Relaxed crystal structures

Li3BeTeCl3 (R3m), relaxed in r2SCAN+rVV10:
{"group": "R3m", "cell": {"a": 8.48, "c": 7.736}, "sites": [["Te", "3a", 0, 0, 0], ["Be", "3a", 0, 0, 0.3134], ["Cl", "9b", 0.129, 0.871, 0.4103], ["Li", "9b", 0.8111, 0.1889, 1.0589]]}

Li3MgTeCl3 (R3m), relaxed in r2SCAN+rVV10:
{"group": "R3m", "cell": {"a": 8.189, "c": 9.857}, "sites": [["Te", "3a", 0, 0, 0], ["Mg", "3a", 0, 0, 0.2661], ["Cl", "9b", 0.1575, 0.8425, 0.3637], ["Li", "9b", 0.8204, 0.1796, 0.9489]]}

Li2ICl (P3m1), relaxed in r2SCAN+rVV10:
{"group": "P3m1", "cell": {"a": 4.21, "c": 6.736}, "sites": [["Li", "1b", "1/3", "2/3", 0], ["I", "1b", "1/3", "2/3", 0.4154], ["Li", "1c", "2/3", "1/3", 0.5796], ["Cl", "1c", "2/3", "1/3", 0.9239]]}
